Relaxed crystal structures

KSr2TaO5 (Immm), relaxed in r2SCAN:
{"group": "Immm", "cell": {"a": 3.993, "b": 6.188, "c": 11.526}, "sites": [["K", "2a", 0, 0, 0], ["Sr", "4j", 0.5, 0, 0.2766], ["Ta", "2c", 0.5, 0.5, 0], ["O", "2d", 0.5, 0, 0.5], ["O", "8l", 0, 0.2179, 0.3721]]}

KSr2TaO5 (I4/mcm), relaxed in r2SCAN:
{"group": "I4/mcm", "cell": {"a": 7.074, "c": 11.922}, "sites": [["K", "4a", 0, 0, 0.25], ["Sr", "8h", 0.1916, 0.6916, 0], ["Ta", "4b", 0, 0.5, 0.25], ["O", "4c", 0, 0, 0], ["O", "16l", 0.1416, 0.6416, 0.3494]]}
